Relaxed point defects in Cd2Sn2Sb3As (C2)

Each is one defect in a periodic cell, named by the atoms that it adds and removes. Nearby atoms may have rearranged, and its site needn't be the most stable one. Unless it was free, the lattice is the bulk crystal's, which may come from another functional.

One interstitial Tl atom (As12Cd24Sb36Sn24Tl, charge +1), relaxed in r2SCAN+rVV10:
97
Lattice="-1.3432 9.6703 -11.4815 14.1366 -6.4469 0.0163 -8.4115 -6.4469 -11.4896" pbc="T T T"
Sb -6.93 1.709 -21.551
Sb 0.138 -1.584 -21.522
As 2.946 -4.79 -20.099
As -4.137 -1.583 -20.084
Sn -6.244 3.374 -19.392
Sn 0.922 -0.025 -19.204
Sb 5.702 -1.512 -18.599
Sb -1.343 1.685 -18.612
Cd -3.484 -0.021 -18.053
Cd 3.647 -3.297 -18.049
Sb -5.546 1.711 -17.221
Sb 1.578 -1.669 -17.034
Cd -0.625 -3.275 -16.358
Cd -7.617 -0.026 -16.419
Cd 6.485 0.012 -16.391
Cd -0.572 3.203 -16.391
Sb 4.389 -4.774 -15.802
Sb -2.718 -1.522 -15.821
Sb 4.331 1.689 -15.817
Sb -2.697 4.918 -15.81
Sn 2.135 -6.283 -15.062
Sn -4.916 -3.08 -15.031
Sn 2.16 0.139 -14.951
Sn -4.914 3.38 -15.029
As -6.983 -1.579 -14.378
As 7.167 -1.538 -14.366
As 0.087 1.648 -14.35
As 0.074 -4.808 -14.328
Sn 5.125 -9.571 -13.68
Sn -2.001 -6.302 -13.694
Sn 5.102 -3.039 -13.707
Sn -1.964 0.135 -13.677
Sn 5.054 3.339 -13.668
Sn -1.969 6.592 -13.669
Sb 2.927 -7.972 -12.954
Sb -4.194 -4.748 -12.889
Sb -4.16 1.7 -12.9
Sb 9.947 1.688 -12.881
Sb 2.866 4.913 -12.882
Sb 2.895 -1.542 -12.832
Cd 0.669 -9.79 -12.47
Cd -6.324 -6.46 -12.316
Cd 7.878 -6.491 -12.346
Cd 0.733 -3.226 -12.311
Cd 7.808 -0.011 -12.303
Cd 0.73 3.205 -12.307
Sb 5.731 -11.202 -11.459
Sb -1.454 -7.944 -11.464
Sb 5.902 -4.636 -11.525
Sb -1.347 -1.525 -11.475
Sb 5.715 1.682 -11.475
Sb -1.343 4.925 -11.475
Cd 3.859 -6.289 -10.731
Cd -3.479 -3.186 -10.687
Cd -3.437 3.218 -10.663
Cd 10.712 3.198 -10.66
Cd 3.625 -0.002 -10.622
Cd 3.568 6.395 -10.625
Tl 1.456 -7.995 -10.162
Sb 8.53 -7.947 -10.06
Sb 8.58 -1.507 -10.067
Sb 1.485 1.696 -10.073
Sb 1.479 -4.702 -10.05
Sn 6.348 -9.521 -9.269
Sn 6.374 -3.031 -9.253
Sn -0.717 0.146 -9.28
Sn 6.32 3.336 -9.266
Sn -0.717 6.592 -9.282
Sn -0.89 -6.154 -9.212
As 4.264 -8.05 -8.597
As -2.931 -4.666 -8.561
As 4.29 -1.558 -8.592
As -2.777 1.664 -8.624
Sn 9.3 -6.284 -7.928
Sn 2.235 -3.061 -7.899
Sn 9.298 0.157 -7.927
Sn 2.216 3.354 -7.924
Sb 7.069 -4.761 -7.154
Sb 0.015 -1.521 -7.136
Sb 7.084 1.684 -7.122
Sb 0.016 4.915 -7.146
Cd 4.931 -6.468 -6.576
Cd 12.012 -3.23 -6.568
Cd 4.945 -0.008 -6.555
Cd -2.121 -3.194 -6.51
Sb 9.914 -7.957 -5.735
Sb 2.861 -4.755 -5.725
Sb 9.924 -1.524 -5.745
Sb 2.863 1.697 -5.73
Cd 7.811 -3.212 -4.956
Cd 0.775 -0.008 -4.909
Sb -1.374 1.691 -4.358
Sb 5.683 -1.533 -4.331
Sn 10.572 -6.317 -3.544
Sn 3.478 -3.079 -3.535
As 8.444 -4.861 -2.976
As 1.425 -1.561 -2.866
